Relaxed point defects in Tc2Mg5N8 (Pm)

Each is one defect in a periodic cell, named by the atoms that it adds and removes. Nearby atoms may have rearranged, and its site needn't be the most stable one. Unless it was free, the lattice is the bulk crystal's, which may come from another functional.

One interstitial Cu atom (CuMg20N32Tc8, net moment 0.9 μB), relaxed in r2SCAN with the lattice free:
61
Lattice="-5.7073 -6.7935 -5.2688 -5.6785 6.7697 -5.2688 5.6806 -6.7697 -5.277" pbc="T T T"
N -3.886 -8.719 -13.809
N -3.776 -4.785 -13.751
N -4.677 -3.358 -11.348
N -1.862 -8.29 -11.175
N -1.827 -5.22 -11.157
N -1.802 -1.527 -11.158
N -7.508 -1.513 -11.102
N -5 -6.763 -10.911
Mg -0.923 -10.128 -10.623
Mg -3.865 -8.42 -10.574
Tc -1.029 -6.749 -10.591
Mg -3.855 -5.096 -10.646
Mg -6.602 -3.367 -10.591
Mg -0.927 -3.371 -10.638
Mg -3.81 -1.654 -10.611
Mg -9.543 -1.645 -10.607
N -1.133 -6.764 -8.843
N -1.184 0.029 -8.817
N -6.811 0.103 -8.704
N -3.761 -4.637 -8.591
N -0.747 -10.15 -8.535
N -3.751 -8.859 -8.528
N 1.876 -8.709 -8.516
N 1.869 -4.772 -8.496
N -0.762 -3.368 -8.54
N -6.465 -3.322 -8.486
N -3.882 -1.741 -8.475
N -3.846 1.813 -8.492
Mg -1.828 -5.06 -7.969
Mg -1.845 -1.681 -7.961
Mg -7.629 -1.632 -7.977
Mg -4.835 0.057 -7.999
Mg -1.809 1.75 -7.959
Tc 1.018 -10.139 -7.93
Mg -1.794 -8.462 -7.933
Tc 0.988 -3.351 -7.936
Tc -4.697 -3.308 -7.929
Cu -7.575 1.825 -7.882
Tc -4.672 3.355 -7.921
N -4.657 -3.368 -6.093
N 1.004 -3.341 -6.096
N -4.661 3.397 -6.087
N -1.825 -5.21 -5.896
N 3.88 -5.172 -5.889
N -1.817 -1.526 -5.875
N -4.951 0.031 -5.866
N -1.812 1.588 -5.87
N -4.99 -6.744 -5.667
N 0.719 -6.732 -5.588
Mg 1.881 -5.052 -5.356
Tc 4.68 -6.735 -5.286
Mg -3.823 -5.099 -5.273
Mg -0.937 -3.379 -5.332
Mg -3.834 -1.623 -5.287
Tc -1.011 0.028 -5.262
Mg -3.824 1.668 -5.271
Tc -1.004 -6.731 -5.233
N -1.199 0.023 -3.522
N -0.723 -3.386 -3.235
Mg -1.84 -1.697 -2.681
Mg -1.819 1.749 -2.683
